Relaxed structures: amorphous SiO2/HfO2 with an oxide layer of 75% Ca and 25% Ge

Each slab has the added oxide between SiO2 below and HfO2 above. Learned potentials melted, quenched and relaxed it. DFT then relaxed only its middle, for up to 12 steps.

A slab (Ca6Ge2Hf24O106Si24), relaxed in r2SCAN:
162
Lattice="10.5 0 0 0 10.5 0 0 0 29" pbc="T T F"
O 0.076 7.246 5.24
O 2.615 6.814 5.416
O 3.907 4.44 5.82
O 7.717 6.801 5.769
O 5.443 2.107 5.906
O 1.752 9.341 5.882
O 6.523 4.466 5.957
Si 1.427 7.761 5.991
O 3.986 0.092 6.066
O 5.176 6.732 6.058
Si 3.738 6.014 6.248
Si 9.23 7.217 6.169
O 6.92 10.473 6.252
Si 5.208 3.607 6.383
O 9.103 8.836 6.355
Si 6.545 5.991 6.525
Si 5.449 0.635 6.586
Si 2.524 10.424 6.813
O 1.488 1.186 7.039
Si 8.323 10.082 7.022
O 9.348 0.839 7.224
O 9.539 5.99 7.213
O 10.342 3.313 7.253
O 1.266 7.563 7.608
Si 0.108 1.765 7.734
O 3.376 6.123 7.833
O 5.057 3.62 8
Si 10.142 4.735 8.034
O 5.37 0.556 8.205
O 6.45 5.825 8.176
O 2.964 9.984 8.332
O 7.96 9.428 8.449
O 1.083 5.178 8.644
Si 2.001 6.512 8.604
Si 5.653 4.68 9.063
Si 4.172 0.146 9.211
O 0.174 1.67 9.348
O 9.247 4.563 9.379
O 0.022 9.284 9.731
O 6.727 3.731 9.835
Si 8.845 9.12 9.783
O 3.676 1.511 9.916
O 1.869 7.251 10.042
O 4.632 5.143 10.266
O 8.659 7.602 10.322
O 4.679 9.578 10.292
Si 1.12 8.535 10.744
Si 0.332 1.97 10.938
Si 9.663 4.521 10.949
O 8.159 10.04 10.903
O 0.439 3.565 11.123
Si 3.226 1.753 11.449
Si 7.018 3.339 11.36
O 2.362 9.304 11.423
O 1.671 1.395 11.585
O 6.975 1.744 11.613
O 9.97 5.89 11.694
Si 3.94 9.519 11.744
O 9.644 1.355 11.832
O 8.455 3.876 11.794
Si 4.46 4.593 11.838
Si 9.266 7.33 11.834
O 3.527 3.256 11.864
Si 8.17 0.704 12.002
O 0.134 8.27 12.041
O 3.986 0.606 12.341
O 5.956 4.086 12.305
O 4.794 8.72 12.781
O 4.058 5.59 12.978
O 8.3 7.71 13.012
O 7.875 0.169 13.486
Ca 5.888 6.971 13.629
Ca 5.606 0.007 13.978
Ca 9.447 9.3 14.26
Ca 3.79 4.883 15.24
O 5.319 1.705 15.321
O 7.354 6.831 15.335
O 4.279 7.025 15.264
O 9.81 1.179 15.369
O 2.18 2.789 15.775
O 4.448 9.689 15.768
Ca 7.57 2.171 15.951
Ge 0.688 1.799 16.218
O 8.62 4.233 16.232
O 5.825 4.409 16.18
Ge 7.297 5.41 16.225
Si 3.79 8.22 16.19
Hf 3.743 1.25 16.397
O 2.196 8.362 16.398
O 1.81 0.44 16.529
O 0.118 2.681 17.696
O 4.011 2.644 17.836
O 4.309 7.967 17.758
O 3.865 5.326 18.022
O 10.483 8.166 18.036
O 7.246 0.205 18.09
O 7.234 2.902 18.096
Ca 1.984 4.104 18.141
O 0.121 5.383 18.147
O 7.279 5.489 18.067
Hf 1.643 9.389 18.066
O 3.864 0.095 18.156
O 10.48 0.128 18.216
O 7.274 8.184 18.173
Hf 9.059 4.123 18.347
Hf 5.479 4.075 18.376
Hf 5.603 9.335 18.553
Hf 8.912 9.314 18.668
O 2.1 7.878 19.403
Hf 0.31 6.721 19.596
Hf 3.744 6.668 19.55
Hf 0.295 1.497 19.677
Hf 3.712 1.483 19.693
Hf 7.244 1.558 19.669
O 2.005 2.564 19.718
Hf 7.25 6.772 19.708
O 9.087 2.643 19.794
O 5.447 2.647 19.897
O 1.95 0.06 20.012
O 5.549 5.344 20.039
O 5.464 7.905 19.971
O 5.537 0.124 20.131
O 8.899 5.335 20.069
O 2.021 5.473 20.108
O 9 7.875 20.055
O 8.892 0.137 20.186
O 0.239 1.265 21.78
O 3.73 1.265 21.78
O 7.236 1.26 21.777
O 0.242 6.512 21.761
O 3.725 6.513 21.762
O 7.236 6.507 21.759
O 0.237 3.983 21.973
O 3.737 3.984 21.973
O 7.237 3.978 21.963
O 0.24 9.237 21.963
O 3.735 9.237 21.963
O 7.237 9.233 21.956
Hf 5.488 5.095 22.247
Hf 8.987 5.094 22.247
Hf 1.987 5.1 22.251
Hf 1.987 10.356 22.26
Hf 5.488 10.351 22.255
Hf 8.989 10.35 22.256
Hf 0.239 7.76 23.347
Hf 3.735 7.762 23.348
Hf 7.238 7.759 23.342
Hf 0.237 2.513 23.367
Hf 3.737 2.514 23.366
Hf 7.237 2.511 23.363
O 1.986 1.218 23.742
O 5.487 1.215 23.733
O 8.987 1.213 23.735
O 1.986 6.468 23.726
O 5.485 6.466 23.713
O 8.988 6.463 23.715
O 1.987 3.662 23.786
O 5.49 3.66 23.785
O 8.984 3.658 23.784
O 1.987 8.91 23.779
O 5.489 8.906 23.774
O 8.986 8.903 23.773

A slab (Ca6Ge2Hf24O106Si24), relaxed in r2SCAN:
162
Lattice="10.5 0 0 0 10.5 0 0 0 29" pbc="T T F"
O 3.533 9.895 5.403
O 1.272 0.677 5.492
O 3.287 2.171 5.459
O 9.991 2.781 5.846
O 3.229 7.18 5.752
Si 2.821 0.724 6.006
O 2.45 4.68 5.969
O 5.011 3.895 6.146
O 9.232 0.253 6.195
Si 0.002 1.269 6.253
O 7.404 2.807 6.302
Si 3.462 3.5 6.366
Si 3.416 8.642 6.433
Si 2.376 6.126 6.664
Si 8.826 3.444 6.774
O 0.836 6.633 6.826
O 8.62 5.064 6.872
Si 6.089 3.212 7.15
O 1.993 8.897 7.229
O 7.237 9.408 7.32
O 4.726 8.61 7.367
Si 8.752 9.887 7.494
O 3.221 0.674 7.612
O 6.768 6.92 7.566
O 9.786 8.64 7.667
O 0.48 1.343 7.812
Si 0.744 7.982 7.756
O 5.498 1.942 7.972
O 3.233 3.182 7.965
Si 7.53 5.58 7.988
Si 6.188 8.374 7.984
O 6.457 4.384 8.201
O 3.021 6.167 8.179
O 9.069 2.975 8.316
Si 3.953 1.817 8.514
O 8.807 0.345 8.814
Si 9.789 1.639 8.873
O 8.38 5.779 9.319
O 1.076 7.523 9.278
Si 2.521 6.852 9.622
O 6.088 8.574 9.588
O 3.516 8.093 9.962
O 3.935 1.598 10.086
O 10.338 1.97 10.349
Si 4.883 8.54 10.672
Si 8.59 5.65 10.879
O 2.426 5.908 10.93
O 9.271 4.239 11.342
O 9.485 6.924 11.281
O 4.74 9.969 11.431
Si 4.371 1.07 11.557
Si 9.558 2.637 11.594
O 7.189 5.728 11.693
O 8.163 1.818 11.783
O 5.184 7.454 11.819
O 5.634 1.88 12.176
Si 9.195 7.971 12.495
O 9.958 9.322 12.539
O 3.198 1.143 12.612
Si 2.448 5.562 12.553
Si 6.492 6.898 12.587
O 7.553 8.145 12.665
Si 7.041 2.141 12.925
O 3.587 4.478 12.926
O 10.302 2.487 13.004
O 1.099 4.933 13.167
O 2.704 7.053 13.358
Ca 2.031 2.782 13.571
O 7.223 3.565 13.609
O 9.523 6.963 13.765
Ca 3.282 9.758 13.833
Ca 9.651 0.406 13.946
Ca 9.428 4.578 13.853
O 6.098 6.393 14.053
O 7.292 1.051 14.163
Ca 5.213 4.31 14.418
O 1.392 0.359 14.555
Ge 2.515 6.98 15.106
O 5.391 9.814 15.105
Si 9.775 7.183 15.352
Ge 6.111 0.822 15.527
O 0.862 7.075 15.595
Ca 6.443 7.902 15.607
O 4.986 2.142 15.696
O 3.458 5.639 15.739
O 3.146 8.471 15.779
O 9.018 8.591 15.778
O 9.07 5.8 15.883
Si 1.211 1.018 15.999
O 10.166 1.604 16.061
O 2.269 2.27 16.128
O 7.148 0.723 17.017
O 1.632 10.436 17.189
O 7.672 3.814 17.505
O 5.031 3.96 17.537
O 4.972 7.479 17.516
Hf 3.701 2.338 17.562
O 7.548 7.224 17.588
O 4.432 0.347 17.736
Hf 8.85 2.092 17.686
O 10.148 3.783 17.695
Hf 3.858 5.644 17.736
O 10.082 7.279 17.809
Hf 3.434 9.021 17.784
Hf 8.883 5.471 17.909
Hf 8.851 8.882 17.862
O 9.598 0.212 18.026
O 2.48 7.047 18.134
O 2.579 4.212 18.253
O 2.085 1.873 18.95
Hf 0.826 0.291 19.122
Hf 6.054 0.402 19.061
Hf 6.345 3.786 19.115
Hf 6.229 7.363 19.148
O 7.285 9.235 19.104
Hf 0.938 3.62 19.183
O 7.388 1.974 19.251
Hf 0.911 7.421 19.259
O 2.088 9.183 19.323
O 7.455 5.538 19.417
O 4.858 2.179 19.521
O 10.098 2.067 19.612
O 10.411 5.527 19.602
O 4.878 5.668 19.574
O 4.816 9.036 19.574
O 10.07 8.968 19.664
O 0.784 0.311 21.28
O 6.032 0.321 21.265
O 0.786 3.813 21.282
O 6.033 3.818 21.266
O 0.786 7.315 21.283
O 6.034 7.32 21.262
O 3.506 0.315 21.461
O 8.758 0.325 21.472
O 3.508 3.818 21.464
O 8.76 3.821 21.471
O 3.505 7.318 21.459
O 8.762 7.323 21.471
Hf 4.625 2.068 21.747
Hf 4.624 5.57 21.747
Hf 4.624 9.068 21.744
Hf 9.876 2.071 21.767
Hf 9.877 5.571 21.767
Hf 9.876 9.074 21.765
Hf 2.043 0.314 22.86
Hf 7.285 0.323 22.854
Hf 2.045 3.815 22.861
Hf 7.286 3.822 22.854
Hf 2.044 7.316 22.861
Hf 7.286 7.323 22.851
O 0.753 2.065 23.235
O 5.995 2.075 23.222
O 0.749 5.563 23.24
O 5.993 5.575 23.221
O 0.749 9.071 23.238
O 5.993 9.072 23.218
O 3.195 2.064 23.279
O 8.436 2.074 23.289
O 3.191 5.569 23.279
O 8.433 5.573 23.284
O 3.193 9.063 23.279
O 8.433 9.074 23.285

A slab (Ca6Ge2Hf24O106Si24), relaxed in r2SCAN:
162
Lattice="10.5 0 0 0 10.5 0 0 0 28" pbc="T T F"
O 6.418 1.572 5.028
O 4.098 6.416 5.029
O 6.151 4.342 5.054
O 1.29 6.825 5.073
O 8.534 3.008 5.201
O 9.166 7.465 5.173
O 7.341 9.453 5.335
O 0.769 2.7 5.6
Si 6.956 3.012 5.597
O 6.619 6.899 5.605
O 4.811 10.078 5.593
O 10.021 4.987 5.663
Si 5.498 5.743 5.661
Si 6.309 0.128 5.787
Si 10.364 6.546 5.803
Si 2.75 7.057 5.768
Si 7.791 7.989 5.888
Si 9.867 3.431 6.008
O 2.774 8.665 5.999
O 2.642 0.963 6.058
Si 3.431 10.082 6.422
Si 2.055 2.389 6.556
O 3.116 3.634 6.577
O 6.863 2.955 7.231
O 5.06 5.32 7.168
O 2.64 6.227 7.162
O 6.517 0.387 7.372
O 10.346 6.828 7.414
Si 3.524 4.917 7.521
O 8.091 8.083 7.496
O 9.66 3.035 7.583
O 3.594 10.123 8.028
O 1.585 2.335 8.114
Si 6.589 1.735 8.258
Si 9.029 7.041 8.335
O 8.13 5.674 8.509
Si 0.056 2.263 8.686
O 5.19 2.276 8.88
O 9.988 0.765 9.052
O 3.53 4.413 9.056
O 7.605 1.669 9.521
Si 3.94 10.18 9.622
Si 4.819 3.644 9.695
O 6.046 4.652 9.737
O 9.58 7.34 9.823
Si 7.22 5.766 9.9
O 8.111 9.561 9.943
O 5.522 9.824 9.873
O 6.611 7.316 9.978
Si 8.711 0.565 10.075
O 10.312 3.063 10.057
O 3.356 1.081 10.186
Si 6.709 8.865 10.5
O 3.205 9.137 10.588
O 0.822 5.316 10.714
Si 0.078 6.729 10.955
O 1.201 7.855 11.002
O 4.524 3.167 11.22
O 8.037 5.288 11.16
Si 0.628 3.79 11.26
Si 3.352 2.049 11.477
O 1.963 2.893 11.467
O 8.885 0.881 11.638
Ca 7.953 3.2 11.646
Si 2.205 8.799 11.813
O 6.843 8.933 12.111
O 10.015 3.842 12.441
O 9.904 6.859 12.44
O 1.137 9.99 12.363
Ca 9.178 9.192 12.51
O 3.704 1.132 12.761
O 3.033 8.153 13.01
O 1.703 4.745 13.477
Ca 5.157 8.738 13.63
Hf 10.027 5.39 13.813
Ge 1.029 0.374 13.914
O 1.055 2.127 13.886
O 6.736 3.283 14.314
Si 1.89 3.432 14.403
O 8.127 5.705 14.384
Ca 2.771 6.504 14.529
Ge 3.764 1.157 14.608
O 3.467 2.965 14.59
O 10.024 10.36 14.635
O 2.472 10.461 14.806
O 5.304 0.306 14.883
O 4.982 6.976 14.922
Ca 7.672 1.34 14.956
Si 7.679 4.331 15.099
O 0.462 6.636 15.067
O 9.158 3.557 15.151
O 1.321 3.996 15.807
Ca 4.98 3.44 16.387
O 3.751 1.419 16.621
O 7.035 4.581 16.607
O 3.781 5.4 16.687
O 1.171 8.736 16.731
O 6.387 8.823 16.665
O 9.044 1.436 16.765
O 1.043 1.538 16.773
Hf 5.074 7.1 16.843
O 3.864 8.736 16.84
O 9.093 8.664 16.778
Hf 10.325 3.197 16.909
Hf 10.427 7.115 16.903
O 6.407 1.69 16.984
O 9.675 5.204 17.111
Hf 10.461 10.334 17.058
Hf 5.193 10.44 17.149
O 6.682 6.761 18.149
O 1.426 6.724 18.206
Hf 2.486 1.658 18.258
Hf 2.667 5.073 18.326
Hf 8.071 5.268 18.287
Hf 2.506 8.634 18.304
Hf 7.705 8.596 18.255
Hf 7.816 1.43 18.364
O 1.305 3.491 18.398
O 1.367 10.385 18.591
O 8.826 3.304 18.676
O 3.892 3.366 18.709
O 6.596 10.304 18.682
O 9.153 10.344 18.75
O 3.905 6.928 18.787
O 9.133 6.992 18.781
O 3.888 10.45 18.774
O 2.713 1.639 20.424
O 7.963 1.639 20.427
O 2.713 5.141 20.424
O 7.963 5.14 20.426
O 2.714 8.639 20.423
O 7.963 8.637 20.426
O 5.242 1.638 20.622
O 10.491 1.636 20.626
O 5.242 5.137 20.621
O 10.491 5.136 20.624
O 5.241 8.638 20.62
O 10.492 8.636 20.623
Hf 4.13 3.389 20.907
Hf 9.379 3.385 20.912
Hf 4.129 6.888 20.906
Hf 9.379 6.885 20.911
Hf 4.13 10.389 20.908
Hf 9.38 10.384 20.911
Hf 1.466 1.635 22.011
Hf 6.716 1.637 22.011
Hf 1.467 5.135 22.011
Hf 6.716 5.137 22.011
Hf 1.468 8.634 22.01
Hf 6.715 8.637 22.01
O 0.321 3.386 22.439
O 2.762 3.388 22.379
O 5.571 3.389 22.435
O 8.011 3.389 22.385
O 0.323 6.885 22.436
O 2.763 6.888 22.382
O 5.571 6.888 22.433
O 8.012 6.888 22.386
O 0.322 10.384 22.436
O 2.764 10.387 22.38
O 5.571 10.388 22.433
O 8.012 10.386 22.384

A slab (Ca6Ge2Hf24O106Si24), relaxed in r2SCAN:
162
Lattice="10.5 0 0 0 10.5 0 0 0 29" pbc="T T F"
O 2.559 4.74 5.347
O 5.259 4.156 5.416
O 4.433 6.752 5.36
O 10.474 4.151 5.684
Si 4.066 5.213 5.794
O 2.59 8.597 5.793
O 5.955 1.586 5.901
O 5.133 9.379 5.856
O 7.864 3.404 6.094
O 10.284 9.016 6.072
Si 4.122 8.143 6.2
Si 6.244 3.152 6.281
Si 1.242 4.993 6.298
O 0.971 6.608 6.33
O 7.634 10.082 6.358
Si 6.064 0.06 6.515
Si 1.165 8.214 6.501
Si 9.262 3.897 6.759
Si 8.955 9.348 6.997
O 3.843 5.244 7.393
O 9.126 5.378 7.4
O 8.441 7.936 7.571
O 5.896 3.523 7.827
O 1.379 4.453 7.85
O 4.256 7.725 7.798
O 5.434 0.229 8.015
O 9.848 2.943 7.973
O 1.408 8.662 8.034
O 6.817 6.023 8.174
O 9.446 10.3 8.211
Si 8.358 6.497 8.251
Si 3.867 6.323 8.587
Si 0.545 3.571 8.947
Si 6.134 4.733 8.888
O 7.609 1.384 9.332
O 2.513 6.636 9.351
Si 6.287 0.344 9.483
Si 1.659 8.004 9.501
Si 8.755 0.229 9.596
O 4.917 5.631 9.589
O 1.166 2.353 9.738
O 8.576 6.473 9.85
O 7.507 9.609 9.886
O 0.021 4.719 9.975
O 6.549 3.889 10.219
O 0.319 7.443 10.224
O 2.36 9.071 10.473
O 10.01 0.531 10.635
Si 10.008 6.102 10.58
O 5.361 0.469 10.725
Si 0.454 1.834 11.105
Ca 6.616 7.579 11.234
O 9.746 2.809 11.651
O 4.51 7.95 11.67
Si 5.947 3.725 11.754
O 2.558 4.703 11.76
Si 3.125 8.717 11.881
O 1.753 1.986 12.13
O 4.481 2.918 12.143
O 9.546 6.021 12.117
O 7.021 2.567 12.373
Si 2.817 3.321 12.428
O 6.003 5.164 12.406
O 2.209 7.658 12.748
Si 8.611 2.477 12.767
O 3.257 10.088 12.764
Ca 5.281 0.705 12.898
Ca 4.024 6.099 13.098
O 7.042 8.349 13.243
O 8.91 0.984 13.281
Ge 9.295 5.279 13.659
O 0.278 9.374 13.674
O 8.826 3.623 13.911
O 2.653 3.506 14.078
Si 9.954 0.156 14.254
O 0.342 5.542 14.416
Hf 2.421 0.2 14.513
O 8.066 6.15 14.478
Si 6.894 7.389 14.483
Hf 1.26 7.681 14.499
O 0.609 1.127 14.817
O 5.539 6.657 14.87
O 3.977 1.124 15.005
O 2.621 6.105 15.142
Ge 1.737 4.58 15.162
O 2.523 8.892 15.351
O 8.907 10.143 15.372
O 7.453 8.047 15.941
O 10.282 7.925 16.012
Ca 6.868 5.057 16.217
Si 8.902 8.776 16.184
O 1.252 3.638 16.496
Ca 3.682 7.491 17.147
Ca 3.908 2.144 17.275
O 5.781 3.59 17.415
O 8.761 3.743 17.575
O 1.721 1.213 17.707
O 5.824 0.992 17.757
O 8.973 1.22 17.834
O 5.72 6.198 17.752
O 1.722 6.251 17.768
O 8.835 9.001 17.769
Hf 0.12 2.457 17.868
O 8.847 6.474 17.931
O 2.044 8.818 18.146
Hf 7.242 2.412 18.208
Hf 0.318 7.643 18.249
O 5.286 8.742 18.185
Hf 7.061 7.683 18.363
O 3.563 3.858 18.913
O 0.303 3.895 19.229
Hf 5.329 4.92 19.256
Hf 8.931 5.016 19.299
Hf 5.558 10.326 19.325
Hf 1.81 10.426 19.277
Hf 2.062 5.106 19.357
Hf 8.962 10.354 19.405
O 7.156 3.869 19.614
O 0.081 9.151 19.61
O 3.696 0.655 19.692
O 7.287 9.147 19.717
O 0.152 1.21 19.779
O 3.735 6.265 19.825
O 0.171 6.378 19.843
O 7.245 1.165 19.866
O 7.165 6.371 19.872
O 1.942 5.183 21.482
O 5.443 5.184 21.483
O 8.944 5.183 21.481
O 1.944 10.432 21.484
O 5.442 10.433 21.484
O 8.945 10.433 21.484
O 1.943 2.458 21.676
O 5.443 2.459 21.678
O 8.941 2.459 21.676
O 1.942 7.71 21.674
O 5.443 7.71 21.677
O 8.943 7.709 21.676
Hf 0.191 1.343 21.966
Hf 3.692 1.343 21.967
Hf 7.192 1.344 21.967
Hf 0.192 6.594 21.964
Hf 3.692 6.595 21.965
Hf 7.192 6.595 21.965
Hf 1.943 3.929 23.065
Hf 5.443 3.93 23.066
Hf 8.943 3.93 23.065
Hf 1.943 9.179 23.066
Hf 5.444 9.18 23.067
Hf 8.944 9.179 23.067
O 0.192 5.224 23.439
O 3.692 5.224 23.439
O 7.194 5.223 23.439
O 0.194 10.474 23.441
O 3.693 10.473 23.442
O 7.192 10.472 23.441
O 0.192 2.783 23.488
O 3.693 2.783 23.491
O 7.192 2.782 23.494
O 0.193 8.031 23.49
O 3.692 8.032 23.491
O 7.193 8.031 23.493

A slab (Ca6Ge2Hf24O106Si24), relaxed in r2SCAN:
162
Lattice="10.5 0 0 0 10.5 0 0 0 29" pbc="T T F"
O 8.712 0.802 5.39
O 0.924 1.578 5.505
O 3.072 6.178 5.546
O 3.571 0.845 5.557
O 9.361 3.34 5.632
O 2.744 3.464 5.646
O 8.337 8.736 5.832
O 6.132 10.405 5.788
Si 9.87 1.815 5.97
O 0.664 5.128 5.953
O 8.807 6.131 6.042
O 4.128 8.732 6.016
Si 2.43 1.911 6.074
Si 7.721 10.218 6.134
Si 2.249 4.91 6.194
Si 4.583 10.281 6.315
Si 9.651 4.77 6.376
Si 3.612 7.319 6.602
Si 8.448 7.494 6.872
O 4.711 6.505 7.48
O 9.931 1.533 7.573
O 7.008 7.413 7.566
O 2.352 7.602 7.612
O 2.51 1.845 7.701
O 7.852 10.403 7.746
O 2.392 4.998 7.819
O 4.439 0.126 7.918
O 9.295 4.494 7.948
O 9.434 7.773 8.15
O 7.606 2.42 8.242
O 6.715 4.896 8.33
Si 6.062 6.389 8.341
Si 8.604 1.15 8.427
Si 3.667 1.329 8.72
Si 7.96 3.932 8.701
Si 2.115 6.365 8.651
O 4.771 2.489 9.096
O 0.707 9.451 9.152
O 0.721 6.705 9.412
Si 10.342 8.058 9.397
O 2.965 0.571 9.924
O 3.125 6.45 9.934
O 8.922 0.844 9.963
O 5.932 6.612 9.965
O 8.488 3.949 10.236
Si 1.648 10.194 10.234
Si 5.08 2.659 10.726
O 5.94 4.022 10.726
O 9.388 8.301 10.669
O 6.023 1.179 10.976
O 0.815 0.739 11.131
O 2.195 8.999 11.115
Si 5.831 5.575 11.244
Si 9.717 0.942 11.362
Si 2.866 5.971 11.493
O 1.797 4.859 11.604
Ge 5.73 10.12 11.686
O 3.976 2.6 11.843
Si 8.791 3.745 11.821
O 6.987 8.982 11.823
O 9.793 2.434 11.956
O 4.375 5.548 11.954
Si 8.666 8.751 12.051
O 9.141 10.304 12.354
O 6.714 6.018 12.512
O 4.434 9.36 12.498
Ca 1.753 2.965 12.562
O 9.514 4.959 12.599
Si 2.814 8.8 12.578
O 2.717 7.191 12.661
O 7.514 3.474 12.764
O 8.918 7.741 13.204
O 2.011 9.498 13.74
Ca 4.87 3.917 13.861
Hf 8.034 5.158 13.98
Ca 5.577 7.508 14.146
O 2.776 3.552 14.391
Ca 0.314 7.627 14.399
O 4.532 5.78 15.091
O 6.804 3.869 15.158
O 7.385 6.639 15.229
O 1.26 5.77 15.347
O 3.19 1.317 15.431
O 3.998 8.39 15.464
O 9.215 4.561 15.617
Si 2.83 2.856 15.847
O 6.56 8.97 15.812
Hf 2.664 9.952 15.752
O 9.127 1.762 15.947
O 9.3 8.357 15.975
Ge 8.13 3.135 16.118
Hf 3.03 6.568 16.096
Si 7.774 7.921 16.161
O 1.598 8.135 16.241
O 0.936 10.48 16.549
O 1.369 3.008 16.617
O 3.901 3.508 16.863
Hf 0.355 4.99 16.948
Ca 5.68 4.864 17.263
Hf 0.02 1.525 17.529
Hf 5.326 8.832 17.502
O 3.728 10.042 17.526
O 7.252 3.059 17.642
Hf 0.169 8.666 17.634
O 4.359 6.996 17.705
O 7.315 7.565 17.714
O 2.067 5.723 17.878
O 9.943 6.643 17.863
O 9.873 3.483 18.033
O 9.461 10.294 17.964
O 6.402 10.025 18.635
O 1.478 1.252 18.936
O 1.612 8.546 19.026
Ca 2.955 3.244 19.124
O 7.082 5.201 19.094
Hf 8.294 3.556 19.345
Hf 8.406 6.669 19.299
Hf 3.069 6.875 19.362
Hf 8.128 10.299 19.417
Hf 2.9 10.415 19.402
O 8.959 1.618 19.774
O 3.975 5.18 19.847
O 4.146 8.59 19.815
O 9.124 8.56 19.811
O 4.068 1.426 19.868
O 9.491 5.094 19.937
O 2.842 3.322 21.492
O 8.096 3.341 21.491
O 2.847 6.812 21.498
O 8.099 6.84 21.49
O 2.841 10.335 21.501
O 8.094 10.329 21.5
O 0.119 3.334 21.693
O 5.371 3.331 21.679
O 0.126 6.834 21.69
O 5.372 6.828 21.681
O 0.12 10.331 21.706
O 5.366 10.332 21.695
Hf 4.25 1.583 21.982
Hf 9.507 1.584 21.984
Hf 4.251 5.078 21.976
Hf 9.507 5.086 21.977
Hf 4.258 8.577 21.979
Hf 9.507 8.581 21.989
Hf 1.591 3.33 23.081
Hf 6.835 3.336 23.072
Hf 1.59 6.825 23.083
Hf 6.84 6.831 23.072
Hf 1.591 10.329 23.089
Hf 6.838 10.333 23.08
O 8.127 1.59 23.446
O 8.127 5.09 23.443
O 2.882 8.573 23.446
O 0.44 1.584 23.514
O 2.881 1.583 23.458
O 5.688 1.589 23.505
O 0.437 5.084 23.51
O 2.88 5.069 23.452
O 5.686 5.082 23.501
O 0.442 8.576 23.519
O 5.691 8.579 23.503
O 8.13 8.582 23.455

A slab (Ca6Ge2Hf24O106Si24), relaxed in r2SCAN:
162
Lattice="10.5 0 0 0 10.5 0 0 0 29" pbc="T T F"
O 4.519 5.859 5.288
O 6.736 7.377 5.427
O 4.384 8.617 5.39
O 4.951 3.143 5.623
O 5.227 0.574 5.825
O 8.844 5.83 5.766
Si 5.155 7.275 5.811
O 8.979 3.137 5.964
O 2.621 10.382 6.077
O 0.638 4.596 6.222
Si 4.517 4.554 6.279
Si 4.161 9.939 6.296
Si 8.043 7.101 6.362
O 9.036 8.365 6.424
O 8.569 0.456 6.471
O 1.422 2.11 6.532
Si 9.541 4.578 6.481
Si 5.426 1.963 6.64
Si 8.461 1.982 6.986
O 3.075 4.313 6.973
Si 1.598 0.597 7.113
Si 1.624 3.633 7.086
O 6.899 2.22 7.205
Si 9.264 9.726 7.261
O 0.322 10.137 7.305
O 5.689 4.797 7.386
O 5.017 7.252 7.438
O 7.51 6.721 7.86
O 4.37 9.854 7.936
O 4.508 1.939 7.994
O 9.303 4.631 8.115
Si 6.006 6.187 8.158
O 9.339 2.092 8.367
O 2.257 0.732 8.591
O 1.1 3.578 8.639
O 8.564 9.489 8.728
Si 3.866 0.668 8.777
Si 10.008 3.449 9
O 5.845 5.883 9.726
O 4.365 0.642 10.276
Si 8.904 9.81 10.296
O 9.54 3.531 10.517
O 0.011 9.78 10.624
O 8.423 0.823 10.747
Si 5.199 5.961 11.231
O 3.642 6.173 11.168
O 8.08 8.746 11.189
Si 9.127 2.187 11.425
Ca 1.933 4.862 11.368
O 0.189 1.726 11.66
Si 0.738 0.193 11.777
O 2.331 0.211 11.768
Si 3.817 0.908 11.793
O 3.607 2.564 11.898
O 6.142 7.053 11.986
O 5.41 4.55 12.168
Si 7.503 7.821 12.425
O 8.097 2.588 12.54
O 0.784 6.186 12.571
O 8.585 6.634 12.792
O 4.817 0.394 12.877
Si 4.212 3.686 12.932
Ca 7.002 0.501 13.141
O 0.154 10.192 13.203
O 2.932 4.509 13.434
Si 10.013 6.259 13.498
O 7.218 8.763 13.676
Ca 7.247 4.176 13.952
O 9.662 4.809 14.205
O 4.887 3.035 14.252
O 10.135 2.345 14.471
Ca 2.67 6.541 14.531
Ge 0.122 0.691 14.659
O 10.413 7.245 14.726
O 6.91 1.644 15.018
O 1.798 0.904 15.113
O 5.934 5.756 15.097
O 3.765 8.525 15.237
Si 9.893 3.675 15.37
Ca 6.011 8.006 15.461
Si 5.549 2.179 15.56
O 9.465 10.297 15.551
Ca 2.731 3.067 15.767
O 4.347 1.202 16.029
Hf 3.03 10.101 16.035
O 8.48 3.693 16.137
O 3.587 5.145 16.223
Hf 9.814 8.444 16.151
O 0.65 3.855 16.379
Si 5.195 5.134 16.397
O 1.245 9.073 16.537
O 5.716 3.518 16.578
O 7.947 8.045 16.632
O 5.683 6.007 17.705
O 6.711 1.377 17.943
O 10.321 7.152 17.893
O 5.747 8.837 17.938
O 2.365 2.246 18.005
Hf 7.883 2.983 17.964
O 3.039 10.033 18.108
O 9.687 1.833 18.15
O 9.582 9.475 18.35
Hf 0.667 3.242 18.434
O 2.94 7.61 18.398
Hf 7.692 8.565 18.524
Hf 1.147 8.754 18.551
O 9.379 4.38 18.741
Ge 4.296 8.769 18.912
O 6.823 4.021 19.232
O 1.245 4.981 19.341
Hf 9.926 6.08 19.522
Hf 2.782 1.1 19.634
Hf 9.546 0.593 19.738
Hf 5.989 5.637 19.654
Hf 6.158 0.995 19.774
Hf 2.819 6.093 19.778
O 7.955 7.001 19.781
O 1.046 10.29 19.805
O 4.234 4.831 19.887
O 7.689 10.014 19.914
O 4.513 10.148 20.004
O 8.03 2.017 20.202
O 4.474 2.124 20.197
O 0.978 2.255 20.211
O 0.99 7.429 20.199
O 4.62 7.453 20.167
O 2.743 0.982 21.848
O 6.235 0.98 21.849
O 9.73 0.98 21.849
O 2.74 6.238 21.823
O 6.233 6.233 21.827
O 9.731 6.235 21.824
O 2.74 3.508 22.033
O 6.235 3.506 22.043
O 9.736 3.506 22.038
O 2.742 8.765 22.021
O 6.245 8.763 22.024
O 9.74 8.763 22.022
Hf 0.988 2.394 22.33
Hf 4.487 2.391 22.335
Hf 7.985 2.392 22.336
Hf 0.99 7.648 22.301
Hf 4.491 7.646 22.303
Hf 7.99 7.645 22.305
Hf 2.739 4.987 23.412
Hf 6.235 4.987 23.419
Hf 9.737 4.986 23.414
Hf 2.743 10.224 23.425
Hf 6.242 10.224 23.428
Hf 9.74 10.224 23.427
O 0.989 1.02 23.8
O 4.489 1.018 23.809
O 7.984 1.02 23.81
O 0.989 3.839 23.848
O 0.987 6.278 23.773
O 4.485 6.278 23.78
O 7.984 6.279 23.782
O 0.992 9.076 23.839
O 4.493 9.074 23.839
O 7.994 9.075 23.844
O 4.484 3.836 23.855
O 7.987 3.839 23.853
